Relaxed structures from a DFT study of these cases:
- an O vacancy with added 2 H near the interface of amorphous SiO2 on amorphous InGaZnO4 (model 2)
- an O vacancy near the interface of amorphous SiO2 on amorphous InGaZnO4 (model 2)

They can include metastable forms and reference structures, such as a clean host or a free molecule. Learned potentials proposed many of the starting structures, and made any amorphous part.

A periodic cell (Ga20H2In20O149Si35Zn20, charge +3, net moment 1 μB), relaxed in r2SCAN:
246
Lattice="11 0 0 0 11 0 0 0 26.7144" pbc="T T T"
In 10.998 9.055 0.02
O 6.991 1.336 0.108
O 1.3 6.989 0.062
O 3.589 9.136 0.153
O 7.295 3.819 0.543
Zn 10.725 3.468 0.594
O 6.68 6.841 0.699
O 9.624 10.554 0.779
O 6.791 9.421 0.861
Zn 5.867 0.076 0.984
Ga 2.549 10.574 1.087
Zn 2.788 7.678 1.222
O 9.914 7.925 1.407
Zn 2.415 2.608 1.67
Zn 0.012 6.332 1.656
O 3.951 6.292 1.706
O 4.175 0.179 1.799
O 1.495 9.197 1.781
O 1.073 4.187 1.924
O 9.13 5.437 1.999
Zn 10.485 0.693 2.125
O 1.5 0.934 2.143
O 9.793 2.551 2.093
In 8.515 9.264 2.194
In 7.999 3.536 2.642
In 5.763 6.674 2.571
O 3.502 3.342 3.014
O 1.3 6.78 3.077
In 2.842 5.3 3.181
O 6.675 2.135 3.398
O 7.505 7.741 3.386
O 9.044 10.919 3.394
Ga 4.55 10.351 3.465
O 6.893 5.17 3.631
Ga 1.587 8.581 3.572
O 3.53 8.819 3.644
O 6.378 10.325 3.604
In 0.125 3.473 3.661
Ga 8.646 6.155 3.726
Zn 4.875 2.499 4.033
Zn 1.975 0.843 4.097
Ga 7.413 0.74 4.407
O 9.392 4.352 4.387
O 4.55 6.324 4.383
O 3.852 0.71 4.507
O 0.923 10.083 4.58
O 0.522 1.845 4.826
Zn 10.227 0.308 4.944
O 9.796 7.191 4.879
O 1.682 4.654 5.045
Zn 6.795 8.804 4.966
Ga 5.913 5.255 5.336
O 1.851 7.823 5.436
Ga 3.799 7.785 5.375
O 8.754 1.433 5.554
O 4.707 3.791 5.63
In 0.416 6.185 5.844
O 5.059 9.12 5.9
O 8.249 9.79 5.887
O 6.241 1.028 6.129
O 6.783 6.844 6.106
Ga 2.937 3.81 6.207
Ga 9.368 8.417 6.27
Ga 1.202 9.408 6.347
In 9.156 3.282 6.408
O 7.232 4.337 6.401
In 4.329 0.214 6.542
O 2.781 1.996 6.658
O 0.109 0.04 6.996
O 9.777 5.254 7.005
O 4.044 6.771 6.959
Zn 6.263 2.779 7.169
Zn 7.813 0.33 7.251
Ga 8.043 5.978 7.26
O 2.696 9.918 7.251
Ga 1.104 1.652 7.39
Zn 5.677 7.803 7.419
O 10.931 3.013 7.565
O 1.138 6.644 7.815
O 8.804 7.671 7.821
H 10.563 10.901 7.785
O 2.561 4.397 7.952
O 8.06 2.181 8.096
Ga 3.015 6.228 8.35
H 8.309 9.145 8.399
Zn 0.249 4.691 8.471
O 4.652 0.428 8.596
O 5.369 3.168 8.831
O 8.105 10.022 8.836
Zn 3.314 2.719 8.854
O 7.297 5.526 8.943
O 1.766 1.399 9.098
O 5.393 8.544 9.085
In 3.6 9.652 9.153
Ga 0.589 7.484 9.445
O 4.261 5.835 9.745
O 2.51 7.655 9.69
Ga 8.586 2.376 9.84
Ga 5.734 4.73 9.755
O 10.531 6.008 9.767
O 10 1.188 9.951
Ga 8.733 5.691 10.113
Zn 9.539 10.34 10.193
O 0.035 9.019 10.334
In 5.293 1.326 10.357
Ga 0.663 1.836 10.485
In 6.803 8.788 10.55
O 9.072 3.961 10.686
O 3.757 2.653 10.777
O 0.996 3.632 10.885
O 3.266 10.45 11.005
O 7.277 1.834 11.065
Ga 3.746 6.981 11.207
O 8.076 7.027 11.194
O 5.831 10.53 11.39
O 6.136 4.694 11.547
Ga 2.698 3.784 11.674
O 8.471 9.64 11.694
In 1.435 9.926 11.738
O 5.375 7.773 11.922
Zn 10.566 4.501 11.991
O 0.777 0.932 12.077
O 3.026 5.551 12.226
O 2.751 8.161 12.365
Zn 7.068 3.284 12.51
O 10.828 6.331 12.53
In 9.586 7.978 12.47
In 7.331 0.238 12.668
In 6.743 6.252 12.816
In 4.277 9.651 12.806
Zn 1.465 6.941 13.212
O 2.582 3.285 13.428
O 0.289 8.979 13.353
O 6.115 1.938 13.534
O 8.076 4.616 13.563
O 10.376 3.424 13.69
O 8.905 0.648 13.846
O 2.39 10.454 13.8
In 0.93 1.974 13.88
O 8.164 7.397 13.929
O 5.628 10.54 14.143
In 3.434 4.96 14.29
O 5.255 6.117 14.378
Si 1.111 9.811 14.531
Si 9.177 4.032 14.638
Si 5.561 1.055 14.791
O 0.11 0.014 14.998
O 2.119 6.415 15.071
Si 9.461 10.913 15.143
O 4.073 1.465 15.256
O 8.949 9.392 15.253
Si 8.116 8.03 15.428
O 8.373 2.945 15.513
O 3.98 8.15 15.538
O 1.577 2.416 15.729
O 9.805 5.06 15.743
Si 5.257 7.155 15.668
O 6.531 8.113 15.757
O 1.412 8.851 15.776
Si 2.493 7.686 16.048
O 6.542 1.167 16.076
Si 3.093 2.359 16.166
O 3.833 3.92 16.169
O 9.101 0.637 16.527
Si 7.966 1.782 16.548
O 8.771 7.218 16.631
O 5.06 6.156 16.923
Si 9.362 5.801 17.127
Si 4.633 4.683 17.433
O 2.557 7.445 17.622
O 3.114 1.914 17.697
O 5.909 3.826 17.833
O 8.233 4.975 17.925
O 7.955 2.329 18.058
O 10.537 6.132 18.181
O 0.694 0.766 18.43
Si 7.377 3.753 18.527
O 3.631 4.784 18.665
Si 1.967 1.748 18.817
Si 2.563 7.884 19.187
O 1.356 3.17 19.279
O 9.813 9.762 19.287
O 2.967 9.428 19.427
Si 10.818 0.025 19.59
Si 10.838 6.53 19.732
O 1.111 7.514 19.763
O 2.839 1.057 19.997
O 3.63 7.013 20.011
O 7.325 3.79 20.13
Si 3.78 5.423 20.157
O 9.909 1.114 20.405
O 0.105 5.14 20.543
O 9.675 7.404 20.464
Si 2.528 10.56 20.512
Si 9.267 8.962 20.632
O 0.931 10.452 20.634
Si 1.235 3.983 20.671
O 5.238 5.214 20.747
O 2.638 4.713 21.046
O 7.68 9.009 21.015
Si 6.475 4.408 21.353
Si 9.368 0.56 21.834
O 0.952 2.868 21.816
O 9.796 9.95 21.879
O 7.747 0.506 21.965
O 3.183 10.425 21.958
O 7.378 5.432 22.186
O 5.867 3.223 22.267
Si 7.228 9.971 22.264
O 5.642 9.814 22.369
O 10.005 1.493 23
Si 4.377 10.57 23
Si 0.431 2.249 23.189
O 4.854 1.062 23.385
O 9.625 4.944 23.427
O 8.82 7.35 23.361
Si 8.252 5.828 23.467
Si 5.306 2.582 23.605
O 7.831 9.684 23.77
O 1.354 1.187 24.037
O 3.955 3.315 24.202
O 0.467 3.439 24.289
O 0.94 5.982 24.381
Si 8.879 8.603 24.373
O 3.839 9.888 24.362
Si 10.775 4.863 24.521
O 6.458 2.757 24.759
O 7.481 5.561 24.841
O 10.322 9.123 24.815
O 3.163 7.343 24.953
O 5.584 8.287 25.418
Si 4.01 8.666 25.372
Si 2.062 6.294 25.497
Si 1.168 1.256 25.645
Si 3.48 3.46 25.724
O 8.198 8.078 25.803
O 2.789 4.894 25.973
O 10.214 4.891 26.082
O 10.719 1.79 26.213
O 2.353 2.325 26.276
O 1.48 10.803 26.29
Si 6.37 2.815 26.372
Zn 8.907 0.986 26.499
Si 6.744 8.191 26.505
O 4.767 3.088 26.698
In 8.29 5.658 26.702

A periodic cell (Ga20H2In20O149Si35Zn20, charge +4), relaxed in r2SCAN:
246
Lattice="11 0 0 0 11 0 0 0 26.7144" pbc="T T T"
O 4.791 3.085 0.003
In 8.304 5.636 -0.002
In 0.013 9.05 0.027
O 6.988 1.309 0.104
O 1.305 6.976 0.102
O 3.626 9.178 0.156
O 7.341 3.782 0.544
Zn 10.753 3.466 0.668
O 6.691 6.817 0.698
O 9.624 10.555 0.784
Zn 5.821 0.04 0.907
O 6.768 9.395 0.875
Ga 2.554 10.57 1.131
Zn 2.814 7.705 1.194
O 9.942 7.944 1.427
Zn 2.451 2.561 1.732
Zn 0.001 6.346 1.705
O 3.956 6.331 1.709
O 4.177 0.203 1.827
O 1.553 9.172 1.837
O 1.097 4.116 2.007
O 9.146 5.45 2.05
Zn 10.47 0.676 2.144
O 9.822 2.538 2.186
In 8.52 9.267 2.169
O 1.488 0.911 2.251
In 5.782 6.68 2.567
In 8.023 3.561 2.661
O 3.589 3.372 2.98
In 2.82 5.286 3.128
O 1.276 6.762 3.147
O 7.535 7.761 3.373
O 9.034 10.915 3.409
O 6.665 2.21 3.458
Ga 4.562 10.412 3.491
O 6.912 5.18 3.628
Ga 1.641 8.522 3.624
O 6.385 10.374 3.673
In 0.157 3.36 3.764
Ga 8.655 6.171 3.792
O 3.557 8.879 3.772
Zn 4.849 2.541 4.119
Zn 1.921 0.697 4.183
Ga 7.442 0.813 4.381
O 9.428 4.316 4.443
O 4.546 6.327 4.354
O 3.829 0.739 4.591
O 0.89 9.932 4.658
Zn 6.948 8.856 4.946
O 1.623 4.606 4.955
O 9.778 7.161 5.001
Zn 10.127 0.049 5.069
O 0.577 1.753 5.079
Ga 5.882 5.262 5.301
Ga 3.918 7.771 5.415
O 8.788 1.415 5.58
O 1.983 7.697 5.567
O 4.628 3.877 5.701
In 0.437 6.129 5.894
O 6.851 6.797 5.977
O 5.232 9.086 5.952
O 8.469 9.735 5.954
O 6.296 1.059 6.154
Ga 2.854 4.026 6.265
In 9.146 3.303 6.423
O 7.19 4.278 6.364
Ga 1.31 9.319 6.419
In 4.514 0.081 6.514
Ga 9.28 8.208 6.52
O 2.732 2.308 6.901
O 4.292 6.741 6.988
O 0.131 10.932 6.981
O 9.742 5.318 7.075
Zn 7.919 0.396 7.242
Ga 0.982 1.669 7.18
Zn 6.22 2.794 7.22
Ga 7.923 5.858 7.233
O 2.826 9.98 7.161
O 0.024 8.235 7.319
Zn 5.938 7.843 7.45
O 10.85 3.005 7.644
O 1.966 5.176 7.584
H 10.761 10.764 7.859
O 8.315 7.628 7.979
O 8.023 2.241 8.115
Ga 3.151 6.425 8.338
H 8.178 9.251 8.447
O 4.597 0.517 8.6
Zn 0.261 4.545 8.73
Zn 3.294 2.125 8.793
O 5.32 3.183 8.877
O 7.236 5.426 8.947
O 8.05 10.141 8.862
O 1.551 1.16 8.977
O 2.232 7.843 9.103
O 5.362 8.552 9.105
In 3.575 9.669 9.114
Ga 0.372 7.83 9.168
O 10.587 6.228 9.506
Ga 8.559 2.516 9.84
Ga 5.7 4.731 9.782
O 4.19 5.888 9.789
Ga 8.786 5.86 9.916
O 9.9 1.29 10.06
Zn 9.453 10.47 10.257
In 5.368 1.397 10.378
Ga 0.631 1.815 10.404
O 10.914 9.121 10.412
O 9.202 4.131 10.493
In 6.801 8.823 10.547
O 3.624 2.504 10.693
O 0.984 3.662 10.697
O 3.268 10.435 10.971
O 7.285 1.964 11.113
O 8.092 7.056 11.124
Ga 3.945 6.853 11.395
O 5.841 10.587 11.379
Ga 2.669 3.73 11.592
O 6.021 4.738 11.594
O 8.426 9.657 11.721
In 1.429 9.961 11.697
O 0.812 0.967 12.028
Zn 10.524 4.492 11.961
O 5.467 7.79 12.003
O 3.055 5.463 12.239
O 2.78 8.093 12.16
O 10.853 6.319 12.401
In 9.64 7.997 12.37
Zn 6.946 3.317 12.592
In 7.33 0.26 12.704
In 6.846 6.254 12.828
In 4.284 9.662 12.762
Zn 1.484 6.912 13.12
O 2.547 3.227 13.345
O 0.353 8.921 13.312
O 8.092 4.6 13.526
O 6.062 1.922 13.557
O 10.379 3.429 13.65
O 2.427 10.385 13.737
O 8.957 0.657 13.813
In 0.909 1.958 13.86
O 8.292 7.37 13.889
O 5.636 10.516 14.134
In 3.42 4.867 14.287
O 5.267 6.042 14.322
Si 1.149 9.763 14.497
Si 9.183 4.015 14.622
Si 5.546 1.014 14.82
O 0.148 10.976 14.942
O 2.137 6.396 14.993
Si 9.493 10.907 15.114
O 8.948 9.401 15.223
O 4.056 1.401 15.288
Si 8.174 8.004 15.388
O 8.352 2.922 15.459
O 4.016 8.094 15.48
Si 5.285 7.084 15.609
O 1.579 2.416 15.696
O 9.801 5.028 15.737
O 6.576 8.024 15.66
O 1.458 8.824 15.748
Si 2.528 7.642 16.004
O 6.566 1.127 16.071
Si 3.078 2.321 16.181
O 3.836 3.873 16.159
O 9.149 0.651 16.489
Si 7.988 1.77 16.53
O 8.833 7.218 16.606
O 5.086 6.1 16.875
Si 9.36 5.782 17.124
Si 4.645 4.644 17.423
O 2.593 7.401 17.576
O 3.086 1.894 17.709
O 5.907 3.768 17.825
O 8.188 4.982 17.887
O 7.994 2.333 18.031
O 10.523 6.069 18.198
O 0.685 0.751 18.44
Si 7.379 3.738 18.518
O 3.645 4.765 18.652
Si 1.954 1.726 18.845
Si 2.578 7.856 19.144
O 1.357 3.149 19.314
O 9.799 9.752 19.299
O 2.977 9.403 19.38
Si 10.821 10.997 19.602
Si 10.851 6.505 19.737
O 1.121 7.491 19.704
O 2.837 1.023 20.006
O 3.639 6.994 19.985
O 7.335 3.772 20.12
Si 3.802 5.407 20.146
O 9.941 1.097 20.435
O 9.699 7.388 20.473
Si 2.539 10.513 20.492
O 0.137 5.135 20.573
Si 9.279 8.943 20.649
O 0.944 10.393 20.618
Si 1.26 3.972 20.702
O 5.269 5.216 20.723
O 2.675 4.692 21.047
O 7.695 8.986 21.04
Si 6.49 4.397 21.35
Si 9.394 0.54 21.859
O 0.983 2.867 21.861
O 9.817 9.927 21.896
O 3.201 10.364 21.934
O 7.772 0.49 21.985
O 7.406 5.403 22.192
O 5.855 3.23 22.271
Si 7.247 9.958 22.282
O 5.662 9.806 22.389
O 10.031 1.471 23.028
Si 4.381 10.557 22.986
Si 0.453 2.234 23.224
O 4.83 1.062 23.357
O 8.837 7.328 23.381
O 9.634 4.917 23.473
Si 8.264 5.807 23.483
Si 5.296 2.574 23.604
O 7.849 9.669 23.789
O 1.366 1.172 24.087
O 3.952 3.301 24.23
O 0.48 3.417 24.336
O 0.944 5.964 24.422
Si 8.896 8.586 24.385
O 3.842 9.885 24.357
Si 10.785 4.84 24.564
O 6.456 2.735 24.758
O 10.34 9.11 24.828
O 7.483 5.553 24.855
O 3.158 7.346 24.998
O 5.59 8.276 25.417
Si 4.02 8.673 25.373
Si 2.068 6.281 25.532
Si 1.174 1.263 25.691
Si 3.494 3.45 25.757
O 8.214 8.073 25.824
O 2.8 4.884 26.012
O 10.229 4.87 26.131
O 10.727 1.794 26.272
O 2.372 2.31 26.33
Si 6.386 2.799 26.373
O 1.469 10.809 26.356
Zn 8.909 0.976 26.481
Si 6.749 8.169 26.503

A periodic cell (Ga20H2In20O149Si35Zn20, charge +2), relaxed in r2SCAN:
246
Lattice="11 0 0 0 11 0 0 0 26.7144" pbc="T T T"
In 8.318 5.721 0.017
In 0 9.082 0.021
O 1.303 7.005 0.052
O 7.011 1.399 0.165
O 3.57 9.128 0.156
O 7.293 3.885 0.546
Zn 10.739 3.486 0.575
O 6.688 6.885 0.711
O 9.667 10.57 0.831
O 6.812 9.468 0.86
Zn 5.901 0.13 1.034
Ga 2.552 10.568 1.105
Zn 2.773 7.675 1.251
O 9.87 7.904 1.334
Zn 2.413 2.592 1.691
O 3.965 6.296 1.701
Zn 0.003 6.358 1.665
O 4.19 0.161 1.803
O 1.482 9.197 1.797
O 1.068 4.168 1.909
O 9.733 2.518 1.999
O 9.148 5.444 2.024
O 1.523 0.92 2.15
Zn 10.522 0.679 2.231
In 8.524 9.261 2.21
In 7.987 3.546 2.641
In 5.763 6.697 2.588
O 3.525 3.358 2.986
O 1.318 6.784 3.042
In 2.854 5.304 3.183
O 6.657 2.118 3.356
O 7.507 7.747 3.393
O 9.038 10.908 3.418
Ga 4.568 10.323 3.47
In 0.102 3.475 3.63
O 6.892 5.175 3.631
Ga 1.603 8.581 3.607
O 3.552 8.794 3.625
O 6.394 10.305 3.629
Ga 8.647 6.165 3.761
Zn 4.862 2.472 4.014
Zn 1.952 0.789 4.148
Ga 7.396 0.747 4.393
O 9.366 4.307 4.377
O 4.536 6.303 4.386
O 3.851 0.692 4.486
O 0.929 10.058 4.609
O 0.446 1.808 4.713
O 9.78 7.163 4.91
Zn 10.184 0.253 5.017
O 1.67 4.626 5.024
Zn 6.888 8.794 5.042
Ga 5.898 5.238 5.331
O 1.884 7.768 5.419
Ga 3.798 7.774 5.387
O 8.709 1.45 5.539
O 4.708 3.752 5.607
In 0.422 6.183 5.822
O 5.06 9.116 5.904
O 8.34 9.76 5.958
O 6.204 1.002 6.135
O 6.749 6.837 6.086
Ga 2.934 3.764 6.169
In 9.141 3.283 6.399
O 7.211 4.329 6.405
Ga 9.598 8.47 6.438
Ga 1.026 9.294 6.416
In 4.275 0.171 6.521
O 2.721 1.947 6.575
O 0.043 0.176 6.989
O 9.742 5.261 7
O 4.056 6.76 6.973
Zn 7.798 0.296 7.219
Zn 6.255 2.753 7.151
Ga 8.02 6.01 7.238
O 2.602 9.879 7.231
Ga 1.095 1.674 7.413
Zn 5.676 7.804 7.425
O 10.931 3.05 7.563
H 10.448 0.074 7.746
O 1.151 6.498 7.843
O 2.672 4.325 7.922
O 8.725 7.665 7.859
O 8.062 2.143 8.089
Ga 3.028 6.16 8.336
H 8.256 9.11 8.407
Zn 0.166 4.723 8.454
O 4.572 0.448 8.579
Zn 3.339 2.688 8.861
O 5.408 3.129 8.854
O 7.265 5.515 8.932
O 8.057 9.988 8.867
O 1.771 1.418 9.111
O 5.35 8.551 9.086
In 3.54 9.642 9.109
Ga 0.596 7.473 9.417
O 2.5 7.636 9.676
Ga 8.588 2.371 9.826
Ga 5.733 4.711 9.758
O 4.248 5.805 9.759
O 10.51 6.028 9.795
O 10.001 1.179 9.958
Ga 8.706 5.708 10.077
Zn 9.536 10.321 10.161
In 5.311 1.318 10.323
O 0.018 8.987 10.353
Ga 0.66 1.835 10.493
In 6.796 8.8 10.518
O 9.062 3.972 10.659
O 3.775 2.644 10.793
O 0.994 3.622 10.923
O 3.253 10.425 10.986
O 7.288 1.832 11.069
Ga 3.736 6.984 11.189
O 8.059 7.032 11.185
O 5.829 10.538 11.38
O 6.127 4.694 11.558
Ga 2.709 3.776 11.675
O 8.471 9.643 11.69
In 1.427 9.914 11.731
O 5.366 7.778 11.911
Zn 10.546 4.51 11.971
O 0.779 0.924 12.083
O 3.021 5.551 12.226
In 9.591 7.978 12.434
O 2.743 8.152 12.364
Zn 7.069 3.285 12.501
O 10.811 6.32 12.568
In 7.341 0.237 12.654
In 6.745 6.265 12.801
In 4.278 9.653 12.776
Zn 1.463 6.931 13.201
O 2.603 3.283 13.436
O 0.286 8.98 13.355
O 6.135 1.937 13.543
O 8.075 4.619 13.567
O 10.371 3.416 13.686
O 2.397 10.449 13.797
O 8.9 0.638 13.859
In 0.938 1.982 13.871
O 8.167 7.414 13.916
O 5.626 10.536 14.132
In 3.447 4.968 14.278
O 5.265 6.126 14.378
Si 1.116 9.81 14.525
Si 9.177 4.028 14.634
Si 5.573 1.046 14.785
O 0.118 0.014 15.001
O 2.129 6.414 15.075
Si 9.47 10.909 15.15
O 4.087 1.464 15.256
O 8.964 9.389 15.285
Si 8.123 8.029 15.42
O 8.368 2.95 15.52
O 3.987 8.155 15.545
O 1.587 2.414 15.727
O 9.817 5.047 15.746
Si 5.265 7.162 15.666
O 6.539 8.12 15.757
O 1.418 8.852 15.774
Si 2.498 7.688 16.044
O 6.551 1.15 16.077
Si 3.104 2.364 16.156
O 3.846 3.925 16.163
O 9.115 0.645 16.532
Si 7.969 1.779 16.548
O 8.762 7.198 16.622
O 5.071 6.161 16.922
Si 9.372 5.794 17.123
Si 4.645 4.687 17.427
O 2.561 7.45 17.622
O 3.127 1.923 17.691
O 5.922 3.836 17.833
O 8.259 4.963 17.942
O 7.951 2.321 18.062
O 10.549 6.145 18.172
O 0.71 0.769 18.421
Si 7.386 3.749 18.535
O 3.644 4.785 18.662
Si 1.979 1.753 18.808
Si 2.575 7.886 19.186
O 1.366 3.172 19.274
O 9.828 9.766 19.275
O 2.981 9.429 19.43
Si 10.83 0.029 19.579
Si 10.847 6.534 19.726
O 1.125 7.513 19.768
O 2.853 1.061 19.986
O 3.646 7.015 20.005
O 7.328 3.789 20.138
Si 3.79 5.424 20.154
O 9.922 1.12 20.39
O 0.109 5.141 20.531
O 9.683 7.412 20.453
Si 2.541 10.567 20.51
Si 9.275 8.971 20.623
O 0.944 10.457 20.624
Si 1.241 3.985 20.667
O 5.243 5.209 20.752
O 2.641 4.721 21.037
O 7.687 9.023 20.998
Si 6.481 4.407 21.367
Si 9.381 0.571 21.822
O 0.965 2.868 21.809
O 7.758 0.518 21.938
O 9.808 9.959 21.863
O 3.192 10.441 21.957
O 7.377 5.435 22.2
O 5.876 3.222 22.279
Si 7.236 9.987 22.25
O 5.648 9.833 22.355
O 10.02 1.503 22.982
Si 4.384 10.578 23.007
Si 0.443 2.259 23.191
O 4.862 1.069 23.396
O 9.638 4.971 23.412
O 8.812 7.37 23.351
Si 8.259 5.844 23.477
Si 5.316 2.588 23.625
O 7.842 9.704 23.747
O 1.368 1.202 24.037
O 3.967 3.328 24.21
O 0.472 3.46 24.272
O 0.952 5.997 24.369
Si 8.881 8.623 24.368
O 3.839 9.888 24.358
Si 10.783 4.885 24.514
O 6.467 2.765 24.776
O 10.331 9.123 24.807
O 7.511 5.576 24.859
O 3.178 7.345 24.941
O 5.585 8.318 25.427
Si 4.007 8.673 25.381
Si 2.067 6.309 25.495
Si 1.189 1.263 25.65
Si 3.489 3.474 25.735
O 8.187 8.109 25.788
O 2.785 4.904 25.97
O 10.219 4.914 26.069
O 10.751 1.814 26.202
O 2.377 2.327 26.274
O 1.498 10.807 26.286
Si 6.384 2.859 26.392
Si 6.747 8.233 26.514
Zn 8.953 1.098 26.699
O 4.778 3.122 26.705

A periodic cell (Ga20H2In20O149Si35Zn20, charge +4), relaxed in r2SCAN:
246
Lattice="11 0 0 0 11 0 0 0 26.7144" pbc="T T T"
O 4.707 3.101 0.016
In 10.896 9.084 0.036
O 6.903 1.315 0.139
O 1.201 6.962 0.112
O 3.56 9.172 0.17
Zn 10.745 3.489 0.635
O 7.263 3.784 0.569
O 6.618 6.803 0.668
O 6.696 9.406 0.815
O 9.538 10.599 0.778
Zn 5.723 0.028 0.887
Zn 2.706 7.714 1.188
Ga 2.482 10.556 1.157
O 9.827 8.004 1.461
Zn 2.486 2.518 1.72
O 3.822 6.316 1.689
Zn 10.905 6.412 1.689
O 4.108 0.18 1.852
O 9.086 5.458 1.948
O 1.452 9.16 1.851
O 1.114 4.07 1.983
Zn 10.428 0.679 2.144
O 9.784 2.538 2.101
In 8.398 9.364 2.171
O 1.444 0.909 2.275
In 5.642 6.706 2.51
In 8.044 3.595 2.702
O 3.586 3.355 2.987
In 2.759 5.246 3.125
O 1.167 6.74 3.193
O 7.299 7.866 3.267
O 8.988 10.97 3.408
O 6.668 2.272 3.51
Ga 8.509 6.388 3.513
Ga 4.538 10.391 3.526
O 6.886 5.268 3.587
In 0.196 3.247 3.7
Ga 1.512 8.55 3.651
O 6.364 10.409 3.675
O 3.438 8.895 3.764
Zn 4.844 2.557 4.148
Zn 1.904 0.674 4.214
O 4.497 6.371 4.349
Ga 7.398 0.837 4.414
O 9.52 4.22 4.39
O 3.808 0.741 4.592
O 9.644 7.254 4.592
O 0.815 9.97 4.706
O 1.633 4.614 4.962
Zn 6.977 8.816 5
Zn 10.062 0.009 5.082
O 0.574 1.749 5.087
Ga 5.876 5.339 5.269
In 0.169 6.154 5.312
Ga 3.781 7.813 5.389
O 8.756 1.406 5.613
O 1.804 7.725 5.583
O 4.652 3.935 5.705
O 5.146 9.125 5.877
O 8.428 9.758 5.929
O 6.793 6.878 6.095
O 6.245 1.13 6.18
In 9.169 3.317 6.337
Ga 2.87 4.054 6.28
O 7.226 4.337 6.272
In 4.457 0.133 6.531
Ga 1.221 9.347 6.49
O 2.78 2.29 6.844
O 9.806 5.403 6.889
O 0.13 0.047 7.035
O 4.143 6.805 6.963
Ga 7.977 5.875 7.143
Ga 1.008 1.751 7.17
Zn 6.192 2.908 7.175
O 2.803 9.941 7.19
Zn 7.872 0.58 7.308
Zn 5.733 7.885 7.398
Ga 9.118 9.065 7.427
O 10.822 3.051 7.609
O 10.935 8.549 7.628
O 2.137 4.977 7.778
H 10.891 10.926 7.965
O 8.014 2.398 8.13
O 8.527 7.474 8.147
Zn 0.22 4.767 8.342
Ga 3.157 6.368 8.401
H 9.396 7.079 8.424
O 4.583 0.54 8.613
O 8.395 10.22 8.685
Zn 3.33 2.243 8.79
O 5.273 3.243 8.831
O 7.335 5.363 8.907
O 1.59 1.29 8.984
O 5.448 8.656 9.062
In 3.588 9.688 9.133
O 2.284 7.796 9.212
Ga 0.457 7.852 9.326
O 10.488 6.273 9.409
Ga 5.756 4.743 9.765
O 4.325 5.98 9.796
Ga 8.598 2.522 9.853
O 9.961 1.335 10.087
Ga 8.748 5.726 10.08
Zn 9.519 10.512 10.269
In 5.377 1.38 10.384
Ga 0.681 1.886 10.445
In 6.863 8.805 10.532
O 10.945 9.098 10.588
O 3.691 2.521 10.731
O 9.207 4.076 10.669
O 1.049 3.664 10.878
O 3.294 10.437 10.994
O 7.299 1.946 11.098
O 8.127 7.051 11.165
Ga 3.997 6.862 11.428
O 5.88 10.567 11.364
O 6.133 4.756 11.568
Ga 2.741 3.715 11.671
O 8.452 9.67 11.687
In 1.474 10 11.79
Zn 10.637 4.497 12.028
O 5.528 7.804 12.005
O 0.847 0.987 12.063
O 2.844 8.101 12.214
O 3.145 5.46 12.269
O 10.925 6.361 12.341
In 9.692 8.032 12.385
Zn 7.006 3.319 12.581
In 7.355 0.265 12.696
In 4.336 9.656 12.773
In 6.882 6.267 12.871
Zn 1.511 6.961 13.172
O 2.626 3.234 13.429
O 0.408 8.899 13.405
O 6.106 1.932 13.562
O 8.106 4.61 13.574
O 10.408 3.44 13.707
O 8.98 0.625 13.822
O 2.47 10.391 13.785
In 0.949 1.984 13.889
O 8.348 7.389 13.909
O 5.67 10.528 14.132
In 3.457 4.907 14.331
O 5.299 6.077 14.349
Si 1.195 9.779 14.567
Si 9.198 4.018 14.66
Si 5.579 1.025 14.823
O 2.166 6.435 15.032
O 0.181 10.994 14.969
Si 9.528 10.906 15.136
O 4.092 1.409 15.303
O 9.011 9.394 15.275
Si 8.217 8.008 15.416
O 8.366 2.919 15.485
O 4.057 8.111 15.549
Si 5.327 7.103 15.65
O 1.602 2.409 15.736
O 6.616 8.045 15.673
O 9.816 5.026 15.778
O 1.516 8.871 15.836
O 6.591 1.116 16.081
Si 2.565 7.665 16.064
Si 3.109 2.324 16.198
O 3.867 3.878 16.181
O 9.176 0.655 16.506
Si 8.006 1.762 16.549
O 8.836 7.206 16.643
O 5.137 6.098 16.901
Si 9.367 5.772 17.163
Si 4.664 4.65 17.449
O 2.62 7.391 17.63
O 3.107 1.89 17.727
O 5.909 3.761 17.873
O 8.2 4.966 17.927
O 8 2.316 18.051
O 10.535 6.064 18.228
O 0.68 0.744 18.435
Si 7.388 3.718 18.548
O 3.626 4.788 18.644
Si 1.949 1.722 18.84
Si 2.58 7.852 19.196
O 1.343 3.147 19.298
O 9.784 9.741 19.291
O 2.978 9.398 19.429
Si 10.803 10.993 19.591
O 1.115 7.493 19.741
Si 10.848 6.502 19.767
O 2.816 1.024 20.016
O 3.625 6.982 20.047
O 7.347 3.724 20.151
Si 3.787 5.39 20.153
O 9.91 1.089 20.416
O 9.684 7.385 20.485
Si 2.512 10.521 20.515
O 0.136 5.128 20.597
Si 9.254 8.939 20.643
O 0.916 10.393 20.618
Si 1.249 3.951 20.699
O 5.263 5.17 20.686
O 7.664 8.984 21.02
O 2.67 4.655 21.051
Si 6.479 4.379 21.348
Si 9.359 0.538 21.841
O 0.969 2.828 21.839
O 9.783 9.926 21.889
O 7.737 0.486 21.967
O 3.146 10.391 21.971
O 7.377 5.436 22.143
O 5.846 3.24 22.303
Si 7.203 9.956 22.258
O 5.614 9.819 22.365
O 9.996 1.471 23.008
Si 4.347 10.568 23.001
Si 0.423 2.219 23.207
O 4.809 1.067 23.377
O 9.578 4.893 23.436
Si 8.227 5.81 23.444
O 8.825 7.321 23.367
Si 5.261 2.584 23.624
O 7.79 9.65 23.765
O 1.323 1.156 24.085
O 3.905 3.308 24.228
O 0.46 3.423 24.296
O 0.865 5.979 24.407
Si 8.845 8.582 24.369
O 3.811 9.897 24.375
Si 10.729 4.828 24.529
O 6.4 2.744 24.795
O 7.411 5.548 24.794
O 10.279 9.121 24.824
O 3.057 7.365 25.014
O 5.511 8.241 25.404
Si 3.951 8.671 25.381
Si 1.974 6.284 25.532
Si 1.118 1.252 25.686
Si 3.422 3.455 25.747
O 8.152 8.051 25.796
O 2.712 4.884 25.993
O 10.159 4.848 26.086
O 10.675 1.808 26.238
O 2.32 2.298 26.32
Si 6.306 2.803 26.408
O 1.399 10.805 26.377
Zn 8.842 1.061 26.521
Si 6.688 8.157 26.475
In 8.212 5.595 26.649
